Ti2AlP3 (P-6m2)

This crystal was built from Sc2GaP3 (P-6m2; itself a randomly generated crystal) by replacing Sc by Ti, then replacing Ga by Al.

How was it computed?
We optimised the atoms and lattice with plane-wave LDA in VASP, keeping the symmetry. For comparison we relaxed it with r2SCAN+SOC (our DFT code) and the machine-learned potential PET-OMAD-S.

Computing times, on virtual CPUs of a shared Intel Xeon (Granite Rapids) server
Method | k-points | One run
LDA (VASP) | 13×13×4 | not given
r2SCAN+SOC (our DFT code) | 13×13×4 | 2.4 min on 2 CPUs
PET-OMAD-S | n/a | under 1 s on 1 CPU
One run is the wall time to compute the 6-atom cell from scratch, at fixed geometry with those k-points, plus any analysis of its bands, orbitals and charges, which differs between methods.

A machine-learned potential finds that this structure, once disturbed, distorts and gains at least 57 meV per atom. The density of states is a broadened average over interpolated bands, and can be 20% or more from the value at the Fermi level itself. The orbitals' densities at the program's own Fermi level add up to more than the LDA density of states. Two such values in three are over 10% too low, and some by half. The formation energy's elemental references include orthorhombic P.

Where are the atoms?
data_Ti2AlP3
_symmetry_space_group_name_H-M 'P-6m2'
_symmetry_Int_Tables_number 187
_cell_length_a 3.411
_cell_length_b 3.411
_cell_length_c 9.023
_cell_angle_alpha 90
_cell_angle_beta 90
_cell_angle_gamma 120
loop_
_atom_site_label
_atom_site_fract_x
_atom_site_fract_y
_atom_site_fract_z
P1 0.3333 0.6667 0.3295
P2 0 0 0
Ti1 0.6667 0.3333 0.1682
Al1 0.6667 0.3333 0.5

What does the calculation predict?
Formation energy (eV/atom): LDA gives −0.867, r2SCAN+SOC gives −0.867, PET-OMAD-S gives −0.851
Volume per atom (Å³): LDA gives 15.15, r2SCAN+SOC gives 15.88, PET-OMAD-S gives 15.55
Density of states at E_F (states/eV per atom): LDA gives 0.37, r2SCAN+SOC gives 0.44
Highest phonon at Γ (cm⁻¹): PET-OMAD-S gives 363

It has no band gap in LDA, and the states at the Fermi level are mainly Ti d.

What is known of its stability?
At 0 K, LDA in our DFT code finds no imaginary vibration at the zone centre, though PET-OMAD-S finds it unstable against strain.